Relaxed structures from a DFT study of interstitial H in a stack of orthorhombic Hf0.5Zr0.5O2 between W(001) electrodes

They can include metastable forms and reference structures, such as a clean host or a free molecule. Learned potentials proposed many of the starting structures, and made any amorphous part.

A periodic cell (HHf30O120W78Zr30), relaxed in r2SCAN:
259
Lattice="11.3919 0 0 0.3881 11.6729 0 0.2704 -0.4301 26.0584" pbc="T T T"
W 10.191 6.915 0.033
W 9.468 11.419 0.05
W 10.855 2.391 0.077
W 3.956 3.282 0.089
W 8.282 4.196 0.057
W 8.672 1.98 1.429
W 10.541 4.673 1.429
W 9.797 9.136 1.438
W 2.802 10.015 1.425
W 7.236 10.936 1.427
W 11.261 0.17 1.45
W 4.225 1.08 1.539
W 1.699 2.871 1.46
W 6.135 3.766 1.46
W 3.585 5.519 1.509
W 7.974 6.474 1.456
W 0.982 7.371 1.464
W 5.422 8.287 1.499
W 2.071 0.62 3.102
W 6.475 1.523 3.061
W 10.89 2.427 3.091
W 3.904 3.318 3.13
W 8.329 4.223 3.109
W 1.329 5.086 3.06
W 5.773 6.018 3.079
W 10.157 6.899 3.098
W 3.195 7.784 3.064
W 7.597 8.696 3.088
W 0.646 9.616 3.061
W 5.013 10.48 3.056
W 9.452 11.383 3.083
W 7.237 10.954 4.535
W 11.283 0.187 4.606
W 4.277 1.068 4.607
W 8.688 1.98 4.587
W 1.715 2.864 4.607
W 6.119 3.772 4.6
W 10.5 4.669 4.61
W 3.541 5.551 4.641
W 7.956 6.468 4.646
W 0.997 7.277 4.621
W 5.395 8.239 4.648
W 9.77 9.143 4.638
W 2.845 10.049 4.601
H 11.599 8.926 4.709
W 6.516 1.575 6.21
W 10.886 2.436 6.202
W 1.285 5.037 6.218
W 5.745 5.957 6.199
W 3.165 7.794 6.216
W 7.615 8.771 6.245
W 5.028 10.459 6.189
W 9.455 11.378 6.19
W 2.088 0.614 6.286
W 3.911 3.336 6.268
W 8.266 4.226 6.274
W 10.135 6.868 6.307
W 0.708 9.662 6.328
W 7.228 11.038 7.483
W 4.334 1.082 7.598
W 11.162 0.172 7.702
W 8.904 1.966 7.692
W 1.696 2.862 7.675
W 6.049 3.804 7.738
W 10.366 4.647 7.74
W 0.979 7.305 7.693
W 2.955 9.993 7.716
W 3.441 5.586 7.827
W 7.885 6.782 7.817
W 5.378 7.883 7.834
W 10.099 9.127 7.888
O 9.856 0.999 9.339
O 1.927 6.168 9.269
O 4.415 6.86 9.299
O 7.141 11.085 9.39
O 4.393 0.977 9.604
O 0.864 2.445 9.635
Hf 2.345 0.73 9.739
O 6.05 3.387 9.726
O 10.967 4.796 9.744
O 3.157 10.332 9.69
O 9.662 9.726 9.781
Hf 7.711 9.174 9.93
Hf 6.343 1.315 10.226
Hf 9.102 5.949 10.194
Hf 10.261 2.829 10.322
Hf 1.73 4.283 10.275
Hf 5.496 5.28 10.351
Hf 4.261 8.789 10.394
Hf 11.018 11.123 10.528
Hf 0.923 7.486 10.554
O 3.567 4.653 11.229
O 6.06 9.192 11.264
O 1.124 -0.071 11.384
O 2.601 2.153 11.427
O 7.916 2.218 11.406
O 10.506 6.912 11.393
O 11.791 9.264 11.404
O 7.364 5.863 11.455
O 9.365 4.331 11.559
O 2.65 8.114 11.578
O 7.449 11.447 11.641
O 4.931 6.929 11.672
O 10.406 1.333 11.818
O 8.324 8.357 11.82
O 0.433 3.543 11.912
O 1.398 5.892 11.868
O 5.225 1.371 12.064
O 3.955 10.381 12.093
O 5.738 4.15 12.241
O 9.947 10.677 12.282
Zr 0.958 1.669 12.693
Zr 4.113 2.941 12.659
Zr 7.666 3.944 12.732
Zr 6.591 7.581 12.724
Zr 2.081 9.963 12.711
Zr 8.501 0.672 12.774
Zr 10.994 5.21 12.841
Zr 3.306 6.291 12.766
Zr 10.113 8.705 12.755
Zr 5.774 11.025 12.755
O 5.956 9.249 13.937
O 1.065 -0.063 13.956
O 2.615 2.094 13.999
O 7.941 2.319 14.043
O 3.421 4.603 13.964
O 10.407 6.953 13.959
O 0.556 9.097 14.003
O 7.089 -0.218 14.127
O 9.467 4.463 14.053
O 5.018 6.755 14.115
O 2.557 7.308 14.422
O 11.549 2.629 14.476
O 7.059 4.984 14.532
O 7.754 7.566 14.465
O 4.635 0.232 14.575
O 9.758 0.605 14.582
O 5.24 2.908 14.611
O 0.796 5.246 14.554
O 9.507 9.538 14.615
O 3.189 9.88 14.593
Hf 11.198 10.686 15.249
Hf 2.739 0.214 15.306
Hf 6.308 1.353 15.343
Hf 9.68 2.571 15.315
Hf 1.875 3.638 15.298
Hf 5.157 4.896 15.298
Hf 8.743 6.007 15.314
Hf 0.675 7.284 15.291
Hf 4.273 8.329 15.324
Hf 7.587 9.604 15.3
O 0.929 -0.266 16.537
O 2.476 1.904 16.54
O 3.381 4.412 16.536
O 10.313 6.74 16.468
O 5.807 9.077 16.524
O 7.856 2.086 16.585
O 9.375 4.258 16.569
O 4.91 6.58 16.644
O 11.835 8.924 16.623
O 7.318 11.239 16.593
O 0.716 3.653 17.032
O 8.232 8.624 17.03
O 10.061 10.688 16.98
O 5.188 1.344 17.095
O 10.315 1.66 17.057
O 5.833 3.996 17.098
O 7.642 6.014 17.104
O 1.354 6.324 17.051
O 3.131 8.339 17.058
O 3.739 10.975 17.093
Zr 8.623 0.517 17.824
Zr 11.003 5.186 17.759
Zr 10.082 8.699 17.822
Zr 5.624 11.003 17.848
Zr 0.808 1.586 17.85
Zr 4.11 2.886 17.874
Zr 7.701 3.967 17.875
Zr 3.202 6.34 17.887
Zr 6.529 7.552 17.867
Zr 2.042 9.874 17.896
O 10.42 6.969 18.959
O 7.047 -0.154 19.099
O 1.173 -0.05 19.116
O 2.57 2.195 19.099
O 9.53 4.459 19.127
O 3.544 4.663 19.099
O 5.951 9.339 19.108
O 7.989 2.314 19.181
O 5.081 6.87 19.27
O 0.562 9.163 19.353
O 9.451 9.792 19.433
O 9.801 0.604 19.503
O 0.857 5.26 19.528
O 4.657 0.322 19.613
O 11.515 2.611 19.568
O 7.842 7.671 19.567
O 3.345 9.838 19.612
O 5.282 2.909 19.683
O 7.065 4.97 19.659
O 2.644 7.308 19.658
Hf 0.668 7.217 20.233
Hf 8.838 6.084 20.317
Hf 7.603 9.679 20.25
Hf 2.823 0.059 20.447
Hf 6.439 1.346 20.426
Hf 9.656 2.562 20.413
Hf 1.788 3.642 20.353
Hf 5.145 5.01 20.371
Hf 4.348 8.364 20.619
Hf 11.119 10.752 20.569
O 10.41 6.699 21.43
O 2.531 1.826 21.642
O 3.281 4.438 21.645
O 7.552 11.194 21.6
O 9.458 4.322 21.728
O 6.18 8.929 21.715
O 1.464 11.214 21.684
O 7.938 2.207 21.777
O 10.294 1.034 21.874
O 4.852 6.52 21.89
O 10.404 9.56 21.923
O 0.562 3.426 22.026
O 5.787 3.901 22.023
O 7.674 6.262 22.018
O 1.319 6.438 21.991
O 5.256 1.192 22.111
O 4.101 10.785 22.1
O 3.109 8.284 22.273
Zr 4.156 2.789 22.55
Zr 7.603 4.305 22.725
Zr 0.78 1.346 22.753
Zr 11.178 5.315 22.779
Zr 3.054 6.295 23.04
Zr 6.023 10.963 22.979
Zr 6.41 7.416 23.343
Zr 8.879 1.222 23.505
Zr 2.856 9.873 23.628
Zr 10.195 8.924 23.926
O 6.947 0.65 24.034
O 1.513 5.047 23.998
O 8.045 8.462 23.974
O 0.926 9.213 24.022
O 1.931 0.288 24.099
O 6.591 5.433 24.136
O 10.361 6.63 24.103
O 5.197 9.374 24.113
O 9.767 11.001 24.098
O 10.848 1.892 24.205
O 8.494 3.253 24.21
O 3.82 3.328 24.338
W 6.452 0.797 25.918
W 1.756 5.012 25.91
W 5.168 10.198 25.931
W 2.422 0.096 26.033
W 5.985 5.806 25.963
W 3.626 7.112 25.978
W 7.837 8.254 26.033
W 0.917 9.175 26.039

A periodic cell (HHf30O120W78Zr30), relaxed in r2SCAN:
259
Lattice="11.3919 0 0 0.3881 11.6729 0 0.2704 -0.4301 26.0584" pbc="T T T"
W 10.195 6.91 0.033
W 9.468 11.419 0.049
W 10.857 2.381 0.077
W 3.96 3.281 0.095
W 8.291 4.201 0.057
W 8.675 1.98 1.428
W 10.548 4.678 1.43
W 9.801 9.137 1.441
W 2.795 10.011 1.429
W 7.237 10.934 1.427
W 11.258 0.16 1.453
W 4.223 1.075 1.538
W 1.695 2.871 1.459
W 6.142 3.772 1.457
W 3.585 5.527 1.507
W 7.982 6.479 1.456
W 0.983 7.374 1.467
W 5.427 8.286 1.497
W 2.062 0.608 3.1
W 6.484 1.516 3.055
W 10.892 2.427 3.09
W 3.888 3.329 3.104
W 8.346 4.229 3.102
W 1.332 5.099 3.067
W 5.781 6.027 3.078
W 10.171 6.913 3.099
W 3.198 7.783 3.062
W 7.611 8.701 3.088
W 0.629 9.587 3.098
W 5.015 10.467 3.056
W 9.453 11.381 3.08
W 7.24 10.951 4.537
W 11.275 0.168 4.603
W 4.255 0.987 4.606
W 8.693 1.985 4.586
W 1.703 2.861 4.607
W 6.175 3.818 4.596
W 10.511 4.68 4.612
W 3.539 5.563 4.645
W 7.97 6.483 4.647
W 0.982 7.343 4.626
W 5.401 8.238 4.649
W 9.832 9.143 4.642
W 2.827 10.033 4.598
H 4.63 2.795 4.714
W 6.529 1.579 6.226
W 10.881 2.431 6.199
W 1.276 5.049 6.218
W 5.752 5.962 6.207
W 3.164 7.788 6.21
W 7.633 8.781 6.237
W 0.675 9.614 6.231
W 5.016 10.431 6.205
W 9.451 11.376 6.175
W 2.068 0.594 6.29
W 3.881 3.359 6.338
W 8.284 4.239 6.277
W 10.152 6.892 6.288
W 7.225 11.043 7.483
W 4.333 1.064 7.596
W 11.131 0.143 7.683
W 8.9 1.968 7.691
W 1.675 2.852 7.68
W 6.064 3.803 7.747
W 10.373 4.664 7.738
W 0.98 7.323 7.696
W 2.921 9.973 7.71
W 3.44 5.602 7.834
W 7.896 6.805 7.82
W 5.394 7.888 7.831
W 10.137 9.122 7.9
O 9.866 0.986 9.331
O 1.923 6.168 9.273
O 4.418 6.871 9.301
O 7.159 11.083 9.389
O 4.395 0.963 9.607
O 0.86 2.438 9.645
Hf 2.349 0.724 9.736
O 6.043 3.388 9.733
O 10.963 4.793 9.747
O 3.152 10.327 9.679
O 9.671 9.716 9.791
Hf 7.72 9.172 9.935
Hf 6.344 1.313 10.221
Hf 9.102 5.949 10.197
Hf 10.259 2.823 10.316
Hf 1.725 4.283 10.273
Hf 5.49 5.28 10.354
Hf 4.259 8.789 10.389
Hf 11.014 11.121 10.536
Hf 0.925 7.49 10.556
O 3.564 4.65 11.226
O 6.059 9.188 11.26
O 1.122 -0.074 11.379
O 2.605 2.143 11.427
O 7.913 2.215 11.407
O 7.36 5.863 11.45
O 10.504 6.91 11.393
O 11.791 9.262 11.415
O 9.363 4.327 11.558
O 2.652 8.116 11.579
O 7.447 11.443 11.641
O 4.928 6.926 11.674
O 10.403 1.333 11.816
O 8.322 8.357 11.827
O 0.438 3.544 11.915
O 1.397 5.895 11.87
O 5.23 1.373 12.065
O 3.953 10.387 12.086
O 5.735 4.153 12.244
O 9.944 10.676 12.284
Zr 0.959 1.667 12.69
Zr 4.113 2.939 12.659
Zr 7.664 3.942 12.731
Zr 6.588 7.58 12.725
Zr 2.082 9.962 12.713
Zr 8.498 0.672 12.775
Zr 10.994 5.207 12.841
Zr 3.304 6.289 12.768
Zr 10.114 8.703 12.758
Zr 5.772 11.025 12.754
O 5.955 9.249 13.935
O 1.065 -0.063 13.955
O 2.614 2.094 13.999
O 7.94 2.319 14.044
O 3.42 4.602 13.965
O 10.407 6.952 13.96
O 0.555 9.097 14.009
O 7.087 -0.219 14.127
O 9.466 4.462 14.052
O 5.017 6.754 14.117
O 2.556 7.308 14.423
O 11.548 2.628 14.474
O 7.058 4.983 14.532
O 7.752 7.565 14.467
O 4.634 0.232 14.574
O 9.756 0.604 14.582
O 5.239 2.907 14.611
O 0.795 5.246 14.556
O 9.507 9.538 14.617
O 3.191 9.88 14.591
Hf 2.739 0.214 15.305
Hf 6.308 1.353 15.343
Hf 9.68 2.571 15.314
Hf 1.874 3.636 15.297
Hf 5.157 4.895 15.297
Hf 8.742 6.006 15.314
Hf 0.674 7.283 15.293
Hf 4.273 8.329 15.325
Hf 7.586 9.603 15.299
Hf 11.197 10.686 15.25
O 0.929 -0.268 16.537
O 2.476 1.903 16.54
O 3.38 4.411 16.536
O 10.312 6.739 16.469
O 5.807 9.076 16.524
O 7.856 2.086 16.586
O 9.375 4.257 16.569
O 4.91 6.579 16.645
O 11.835 8.922 16.626
O 7.318 11.239 16.593
O 0.716 3.651 17.031
O 8.232 8.624 17.031
O 10.061 10.687 16.982
O 5.188 1.343 17.095
O 10.315 1.659 17.056
O 5.833 3.995 17.098
O 7.642 6.013 17.104
O 1.354 6.322 17.052
O 3.13 8.338 17.058
O 3.74 10.973 17.092
Zr 8.623 0.516 17.824
Zr 11.004 5.185 17.759
Zr 10.082 8.697 17.823
Zr 5.624 11.002 17.848
Zr 0.809 1.585 17.851
Zr 4.111 2.885 17.874
Zr 7.702 3.966 17.875
Zr 3.203 6.338 17.888
Zr 6.529 7.551 17.867
Zr 2.042 9.873 17.897
O 10.422 6.968 18.959
O 7.048 -0.155 19.099
O 1.175 -0.051 19.116
O 2.57 2.196 19.099
O 9.531 4.458 19.126
O 3.546 4.662 19.1
O 5.952 9.338 19.108
O 7.991 2.312 19.181
O 5.083 6.869 19.271
O 0.564 9.162 19.355
O 9.453 9.79 19.436
O 9.803 0.603 19.502
O 0.859 5.258 19.528
O 4.658 0.321 19.613
O 11.517 2.611 19.569
O 7.844 7.671 19.566
O 3.346 9.836 19.612
O 5.284 2.908 19.682
O 7.067 4.969 19.66
O 2.645 7.307 19.659
Hf 0.67 7.215 20.233
Hf 8.84 6.083 20.316
Hf 7.604 9.678 20.251
Hf 2.825 0.057 20.449
Hf 6.441 1.345 20.426
Hf 9.657 2.561 20.413
Hf 1.79 3.641 20.354
Hf 5.147 5.009 20.372
Hf 4.349 8.363 20.62
Hf 11.122 10.752 20.568
O 10.412 6.698 21.43
O 2.533 1.825 21.642
O 3.284 4.437 21.646
O 7.554 11.193 21.601
O 9.46 4.321 21.727
O 6.182 8.928 21.715
O 1.463 11.215 21.682
O 7.939 2.206 21.777
O 10.295 1.036 21.874
O 4.855 6.519 21.89
O 10.407 9.56 21.925
O 0.566 3.425 22.027
O 5.789 3.9 22.023
O 7.677 6.261 22.017
O 1.321 6.436 21.991
O 5.257 1.191 22.11
O 4.102 10.783 22.102
O 3.111 8.282 22.275
Zr 4.158 2.787 22.55
Zr 7.606 4.305 22.726
Zr 0.782 1.344 22.754
Zr 11.18 5.313 22.779
Zr 3.058 6.296 23.04
Zr 6.026 10.963 22.98
Zr 6.414 7.416 23.343
Zr 8.88 1.223 23.505
Zr 2.861 9.871 23.636
Zr 10.197 8.925 23.925
O 6.947 0.653 24.035
O 1.517 5.045 23.999
O 8.05 8.462 23.971
O 0.93 9.21 24.023
O 1.93 0.284 24.1
O 6.594 5.433 24.135
O 10.367 6.631 24.102
O 5.204 9.373 24.115
O 9.769 11.001 24.097
O 10.85 1.89 24.206
O 8.499 3.254 24.209
O 3.821 3.314 24.342
W 6.451 0.797 25.919
W 1.756 5.009 25.909
W 5.173 10.194 25.935
W 2.413 0.09 26.038
W 5.99 5.807 25.963
W 3.627 7.114 25.978
W 7.839 8.253 26.031
W 0.918 9.172 26.04

A periodic cell (HHf30O120W78Zr30), relaxed in r2SCAN:
259
Lattice="11.3919 0 0 0.3881 11.6729 0 0.2704 -0.4301 26.0584" pbc="T T T"
W 10.188 6.913 0.033
W 9.469 11.42 0.049
W 10.859 2.384 0.079
W 3.942 3.282 0.092
W 8.286 4.2 0.057
W 8.672 1.979 1.425
W 10.542 4.676 1.431
W 9.801 9.14 1.435
W 2.799 10.012 1.434
W 7.234 10.934 1.427
W 11.263 0.165 1.45
W 4.225 1.081 1.537
W 1.698 2.874 1.465
W 6.132 3.766 1.453
W 3.58 5.518 1.508
W 7.977 6.477 1.452
W 0.983 7.373 1.465
W 5.424 8.287 1.499
W 2.068 0.616 3.099
W 6.474 1.523 3.058
W 10.891 2.431 3.092
W 3.901 3.317 3.128
W 8.33 4.218 3.104
W 1.328 5.098 3.067
W 5.765 6.014 3.071
W 10.175 6.909 3.091
W 3.196 7.785 3.062
W 7.6 8.705 3.087
W 0.638 9.592 3.092
W 5.014 10.482 3.062
W 9.453 11.393 3.075
W 7.238 10.958 4.536
W 11.283 0.176 4.6
W 4.272 1.065 4.606
W 8.69 1.984 4.586
W 1.714 2.865 4.607
W 6.115 3.77 4.594
W 10.506 4.676 4.613
W 3.536 5.552 4.639
W 7.934 6.426 4.623
W 0.98 7.347 4.625
W 9.861 9.196 4.615
W 2.833 10.041 4.599
W 5.401 8.24 4.651
H 8.893 7.832 5.391
W 6.512 1.587 6.203
W 10.889 2.431 6.196
W 1.288 5.04 6.215
W 5.738 5.949 6.196
W 3.166 7.787 6.204
W 0.686 9.615 6.236
W 5.016 10.455 6.197
W 9.452 11.382 6.184
W 2.074 0.601 6.279
W 3.906 3.331 6.265
W 8.269 4.222 6.281
W 10.187 6.859 6.339
W 7.59 8.815 6.296
W 7.221 11.072 7.497
W 4.328 1.073 7.593
W 11.141 0.138 7.689
W 8.912 1.962 7.691
W 1.694 2.86 7.671
W 6.048 3.798 7.737
W 10.368 4.642 7.748
W 1.006 7.316 7.702
W 2.932 9.978 7.708
W 3.441 5.576 7.827
W 7.868 6.775 7.838
W 5.368 7.865 7.835
W 10.144 9.169 7.906
O 9.872 0.988 9.335
O 1.927 6.166 9.273
O 4.409 6.848 9.305
O 7.147 11.086 9.401
O 4.391 0.974 9.603
O 0.868 2.44 9.633
Hf 2.348 0.726 9.738
O 6.05 3.384 9.725
O 10.966 4.792 9.748
O 3.157 10.331 9.679
O 9.665 9.721 9.795
Hf 7.711 9.164 9.919
Hf 6.339 1.314 10.233
Hf 9.095 5.948 10.204
Hf 10.266 2.823 10.321
Hf 1.732 4.281 10.274
Hf 5.5 5.277 10.351
Hf 4.256 8.787 10.389
Hf 11.016 11.119 10.537
Hf 0.926 7.486 10.559
O 3.566 4.649 11.232
O 6.06 9.187 11.252
O 1.125 -0.075 11.381
O 2.602 2.147 11.427
O 7.912 2.214 11.409
O 10.507 6.908 11.393
O 11.79 9.26 11.415
O 7.365 5.857 11.469
O 9.364 4.322 11.559
O 2.651 8.112 11.581
O 7.444 11.447 11.65
O 4.932 6.924 11.673
O 10.405 1.33 11.819
O 8.325 8.351 11.81
O 0.436 3.539 11.911
O 1.399 5.889 11.871
O 5.22 1.369 12.066
O 3.954 10.378 12.086
O 5.737 4.145 12.24
O 9.944 10.674 12.286
Zr 0.959 1.665 12.693
Zr 4.11 2.94 12.66
Zr 7.665 3.94 12.735
Zr 6.591 7.581 12.72
Zr 2.082 9.96 12.714
Zr 8.5 0.67 12.778
Zr 10.995 5.205 12.841
Zr 3.308 6.287 12.767
Zr 10.11 8.7 12.756
Zr 5.771 11.023 12.758
O 5.957 9.247 13.934
O 1.065 -0.066 13.956
O 2.614 2.092 14
O 7.941 2.316 14.047
O 3.421 4.601 13.967
O 10.408 6.95 13.959
O 0.555 9.094 14.008
O 7.088 -0.22 14.131
O 9.467 4.461 14.053
O 5.019 6.752 14.116
O 2.557 7.306 14.423
O 11.548 2.627 14.475
O 7.058 4.979 14.537
O 7.756 7.564 14.46
O 4.633 0.23 14.576
O 9.758 0.603 14.584
O 5.239 2.905 14.612
O 0.795 5.244 14.556
O 9.506 9.535 14.616
O 3.191 9.878 14.591
Hf 11.197 10.683 15.25
Hf 2.738 0.212 15.307
Hf 6.308 1.352 15.345
Hf 9.68 2.569 15.316
Hf 1.875 3.635 15.299
Hf 5.157 4.893 15.3
Hf 8.742 6.005 15.313
Hf 0.675 7.281 15.292
Hf 4.273 8.326 15.325
Hf 7.586 9.602 15.3
O 0.928 -0.269 16.537
O 2.475 1.901 16.54
O 3.38 4.409 16.537
O 10.312 6.738 16.468
O 5.807 9.074 16.523
O 7.855 2.084 16.587
O 9.375 4.256 16.569
O 4.909 6.577 16.645
O 11.835 8.921 16.625
O 7.317 11.236 16.595
O 0.715 3.65 17.032
O 8.232 8.621 17.029
O 10.06 10.685 16.981
O 5.188 1.342 17.096
O 10.314 1.658 17.058
O 5.832 3.994 17.101
O 7.642 6.013 17.104
O 1.353 6.321 17.051
O 3.129 8.337 17.057
O 3.739 10.973 17.093
Zr 8.623 0.514 17.826
Zr 11.003 5.185 17.759
Zr 10.081 8.696 17.822
Zr 5.623 11.001 17.849
Zr 0.808 1.584 17.851
Zr 4.11 2.884 17.876
Zr 7.702 3.965 17.875
Zr 3.202 6.338 17.888
Zr 6.529 7.549 17.868
Zr 2.041 9.871 17.897
O 10.42 6.967 18.959
O 7.046 -0.156 19.1
O 1.173 -0.052 19.116
O 2.568 2.195 19.099
O 9.53 4.458 19.127
O 3.545 4.662 19.1
O 5.951 9.338 19.108
O 7.988 2.312 19.182
O 5.081 6.869 19.271
O 0.562 9.162 19.355
O 9.451 9.791 19.431
O 9.8 0.602 19.504
O 0.857 5.258 19.528
O 4.656 0.321 19.613
O 11.515 2.61 19.568
O 7.843 7.67 19.566
O 3.346 9.836 19.61
O 5.28 2.908 19.688
O 7.065 4.969 19.659
O 2.644 7.307 19.658
Hf 0.668 7.215 20.233
Hf 8.838 6.083 20.317
Hf 7.604 9.677 20.251
Hf 2.823 0.057 20.447
Hf 6.44 1.344 20.427
Hf 9.655 2.561 20.413
Hf 1.788 3.641 20.353
Hf 5.146 5.01 20.372
Hf 4.348 8.364 20.619
Hf 11.118 10.751 20.571
O 10.41 6.698 21.429
O 2.53 1.825 21.638
O 3.28 4.439 21.645
O 7.552 11.193 21.599
O 9.458 4.322 21.728
O 6.181 8.928 21.716
O 1.463 11.211 21.684
O 7.938 2.206 21.778
O 10.294 1.034 21.874
O 4.852 6.52 21.891
O 10.398 9.56 21.923
O 0.563 3.425 22.026
O 5.787 3.903 22.026
O 7.673 6.261 22.017
O 1.318 6.438 21.992
O 5.256 1.19 22.111
O 4.102 10.783 22.098
O 3.108 8.283 22.272
Zr 4.155 2.787 22.544
Zr 7.604 4.306 22.727
Zr 0.78 1.347 22.753
Zr 11.177 5.314 22.78
Zr 3.055 6.296 23.038
Zr 6.024 10.961 22.98
Zr 6.41 7.418 23.345
Zr 8.88 1.223 23.506
Zr 2.851 9.876 23.625
Zr 10.192 8.924 23.927
O 6.949 0.649 24.032
O 1.515 5.043 23.998
O 8.046 8.462 23.971
O 0.923 9.213 24.02
O 1.931 0.289 24.098
O 6.594 5.436 24.138
O 10.364 6.63 24.101
O 5.195 9.372 24.113
O 9.771 11.002 24.098
O 10.851 1.893 24.207
O 8.499 3.254 24.209
O 3.811 3.304 24.335
W 6.456 0.788 25.919
W 1.757 5.008 25.907
W 5.161 10.194 25.93
W 2.425 0.086 26.032
W 5.984 5.806 25.964
W 3.624 7.111 25.978
W 7.842 8.255 26.033
W 0.924 9.174 26.038
